Relaxed surfaces of CdZnO2 (P3m1)

Miller indices refer to the conventional cell with roughly a = 3.4 Å, c = 5.7 Å. A slab's termination, or an adsorbate's site, needn't be the most stable one. Unless it was free, the lattice is the bulk crystal's, which may come from another functional.

A (11-20) slab with CO added as an adsorbate (1 C, 5 Cd, 11 O and 5 Zn atoms), relaxed in r2SCAN with the first 12 atoms held:
22
Lattice="5.6232 0 0 0 5.8551 0 0 0 21.1408" pbc="T T F"
O 4.662 3.825 5.758
Cd 0.032 5.67 5.919
O 2.104 5.839 6.157
Zn 2.933 4.163 6.358
O 4.727 0.925 7.545
Cd 5.593 2.91 7.504
Zn 2.773 1.033 7.658
O 2.177 2.946 7.692
O 2.212 0.022 9.32
Cd 5.621 0.005 9.32
O 4.755 3.854 9.32
Zn 2.795 3.952 9.32
Zn 2.893 1.053 10.812
O 2.176 2.899 10.918
O 4.779 1.005 11.118
Cd 5.62 3.036 11.226
O 1.983 5.633 12.213
Zn 3.027 3.93 12.263
O 4.713 4.021 12.925
Cd 5.141 0.288 13.25
C 1.8 0.467 13.354
O 2.77 0.902 13.967

A (11-20) slab with CO added as an adsorbate (1 C, 5 Cd, 11 O and 5 Zn atoms), relaxed in r2SCAN with the first 12 atoms held:
22
Lattice="5.6232 0 0 0 5.8551 0 0 0 21.1408" pbc="T T F"
O 4.662 3.825 5.758
Cd 0.032 5.67 5.919
O 2.104 5.839 6.157
Zn 2.933 4.163 6.358
O 4.727 0.925 7.545
Cd 5.593 2.91 7.504
Zn 2.773 1.033 7.658
O 2.177 2.946 7.692
O 2.212 0.022 9.32
Cd 5.621 0.005 9.32
O 4.755 3.854 9.32
Zn 2.795 3.952 9.32
Zn 2.807 0.945 11.022
Cd 0.023 2.873 10.959
O 2.236 2.911 10.971
O 4.758 0.906 11.089
O 2.083 5.782 12.485
Zn 2.609 3.982 12.585
Cd 0.114 0.549 13.075
O 4.658 3.744 13.121
C 5.579 2.894 13.532
O 1.074 3.329 13.888

A (11-20) slab with CO added as an adsorbate (1 C, 5 Cd, 11 O and 5 Zn atoms), relaxed in r2SCAN with the first 12 atoms held:
22
Lattice="5.6232 0 0 0 5.8551 0 0 0 21.1408" pbc="T T F"
O 4.662 3.825 5.758
Cd 0.032 5.67 5.919
O 2.104 5.839 6.157
Zn 2.933 4.163 6.358
O 4.727 0.925 7.545
Cd 5.593 2.91 7.504
Zn 2.773 1.033 7.658
O 2.177 2.946 7.692
O 2.212 0.022 9.32
Cd 5.621 0.005 9.32
O 4.755 3.854 9.32
Zn 2.795 3.952 9.32
Zn 2.787 1.133 10.836
O 2.198 2.998 10.941
O 4.668 0.862 11.079
Cd 5.612 2.848 11.111
Zn 2.899 3.885 12.536
O 1.695 0.709 12.653
O 4.749 3.66 12.858
Cd 5.334 5.685 12.926
C 2.562 5.764 13.261
O 3.404 0.413 14.017

A (11-20) slab with CO added as an adsorbate (1 C, 5 Cd, 11 O and 5 Zn atoms), relaxed in r2SCAN with the first 12 atoms held:
22
Lattice="5.6232 0 0 0 5.8551 0 0 0 21.1408" pbc="T T F"
O 4.662 3.825 5.758
Cd 0.032 5.67 5.919
O 2.104 5.839 6.157
Zn 2.933 4.163 6.358
O 4.727 0.925 7.545
Cd 5.593 2.91 7.504
Zn 2.773 1.033 7.658
O 2.177 2.946 7.692
O 2.212 0.022 9.32
Cd 5.621 0.005 9.32
O 4.755 3.854 9.32
Zn 2.795 3.952 9.32
Zn 2.772 1.029 10.976
O 2.19 2.947 10.957
O 4.731 0.936 11.083
Cd 5.603 2.931 11.134
Zn 2.949 4.184 12.268
O 2.087 5.837 12.489
Cd 5.616 5.78 12.817
O 4.684 3.844 12.89
C 4.504 1.445 14.383
O 3.803 1.875 15.149

A (11-20) slab with CO added as an adsorbate (1 C, 5 Cd, 11 O and 5 Zn atoms), relaxed in r2SCAN with the first 12 atoms held:
22
Lattice="5.6232 0 0 0 5.8551 0 0 0 21.1408" pbc="T T F"
O 4.662 3.825 5.758
Cd 0.032 5.67 5.919
O 2.104 5.839 6.157
Zn 2.933 4.163 6.358
O 4.727 0.925 7.545
Cd 5.593 2.91 7.504
Zn 2.773 1.033 7.658
O 2.177 2.946 7.692
O 2.212 0.022 9.32
Cd 5.621 0.005 9.32
O 4.755 3.854 9.32
Zn 2.795 3.952 9.32
Cd 0.043 2.795 10.923
O 2.228 2.909 10.918
Zn 2.742 0.959 11.037
O 4.702 0.906 11.096
O 1.972 5.804 12.469
Zn 2.326 3.97 12.594
Cd 5.483 0.133 12.966
O 0.482 3.078 13.303
C 5.045 3.814 13.431
O 3.922 3.244 13.519

A (11-20) slab (5 Cd, 10 O and 5 Zn atoms), relaxed in r2SCAN with the first 12 atoms held:
20
Lattice="5.6232 0 0 0 5.8551 0 0 0 21.1408" pbc="T T F"
O 4.662 3.825 5.758
Cd 0.032 5.67 5.919
O 2.104 5.839 6.157
Zn 2.933 4.163 6.358
O 4.727 0.925 7.545
Cd 5.593 2.91 7.504
Zn 2.773 1.033 7.658
O 2.177 2.946 7.692
O 2.212 0.022 9.32
Cd 5.621 0.005 9.32
O 4.755 3.854 9.32
Zn 2.795 3.952 9.32
O 2.179 2.941 10.949
Zn 2.777 1.028 10.981
O 4.733 0.936 11.093
Cd 5.596 2.925 11.141
Zn 2.935 4.155 12.287
O 2.107 5.831 12.478
Cd 0.032 5.68 12.716
O 4.665 3.826 12.891
